Relaxed structures from a DFT study of gaseous Ni(NH2)2; name: diamidonickel

They can include metastable forms and fragments. An ion may have rearranged or come apart. Learned potentials proposed many of the starting structures.

The neutral form of Ni(NH2)2 (4 H, 2 N and 1 Ni atoms, triplet), relaxed in ωB97X-D3(BJ):
7
pbc="F F F"
Ni -0.001 0.002 -0.001
N -1.23 -1.086 -0.721
H -1.972 -0.803 -1.344
H -1.293 -2.082 -0.567
N 1.23 1.087 0.72
H 1.972 0.799 1.341
H 1.295 2.083 0.572

The cation of Ni(NH2)2 (4 H, 2 N and 1 Ni atoms, charge +1, doublet), relaxed in ωB97X-D3(BJ):
7
pbc="F F F"
Ni -0.029 -0.024 -0.018
N -1.243 -1.096 -0.736
H -1.989 -0.808 -1.366
H -1.312 -2.1 -0.584
N 1.252 1.103 0.739
H 2.004 0.814 1.367
H 1.317 2.112 0.597
